Tetragonal RbGaF4 from first principles

RbGaF4 was modelled from CsGaF4 (I-4m2; itself a randomly generated crystal) by replacing Cs by Rb.

Method
We optimised the atoms and lattice with plane-wave PBE in our DFT code, keeping the symmetry. We then ran the hybrid HSE06@PBE (GPAW) on the result. For comparison we relaxed it with the machine-learned potential PET-MAD-S 1.6 and revPBE (GPAW).

Computing times, on virtual CPUs of a shared Intel Xeon (Granite Rapids) server
Method | k-points | One run
PBE (our DFT code) | 7×7×7 | not given
revPBE (GPAW) | 7×7×7 | 1.7 min on 2 CPUs
HSE06@PBE (GPAW) | 4×4×4 | 2.4 min on 2 CPUs
PET-MAD-S 1.6 | n/a | under 1 s on 1 CPU
One run is the wall time to compute the 6-atom cell from scratch, at fixed geometry with those k-points, plus any analysis of its bands, orbitals and charges, which differs between methods.

Properties
Band gap (eV): PBE gives 5.39, HSE06@PBE gives 7.62, revPBE gives 5.18
Formation energy (eV/atom): PBE gives −2.671, PET-MAD-S 1.6 gives −2.927, revPBE gives −2.561
Volume per atom (Å³): PBE gives 19.22, PET-MAD-S 1.6 gives 17.39, revPBE gives 20.84
Mean static permittivity: PBE gives 6.3
Bulk modulus (GPa): PBE gives 15, PET-MAD-S 1.6 gives 24
Harmonic-mean electron mass (m_e): PBE gives 0.639, revPBE gives 0.722
Harmonic-mean hole mass (m_e): PBE gives 4.92, revPBE gives 5.21
Long-wavelength refractive index: PBE gives 1.39
Shear modulus (GPa): PBE gives 6, PET-MAD-S 1.6 gives 12

In PBE the gap is direct; the valence edge is mainly F p; the conduction edge is mainly Rb s and Ga s.

Stability
At 0 K, PBE finds a vibration that is very soft or unstable.

Structure
data_RbGaF4
_symmetry_space_group_name_H-M 'I-4m2'
_symmetry_Int_Tables_number 119
_cell_length_a 7.683
_cell_length_b 7.683
_cell_length_c 3.906
_cell_angle_alpha 90
_cell_angle_beta 90
_cell_angle_gamma 90
loop_
_atom_site_label
_atom_site_fract_x
_atom_site_fract_y
_atom_site_fract_z
F1 0.203 0 0.2676
Ga1 0 0 0.5
Rb1 0 0.5 0.25

Rb has 8 F at 2.96 to 3.05 Å; Ga has 4 F at 1.80 Å.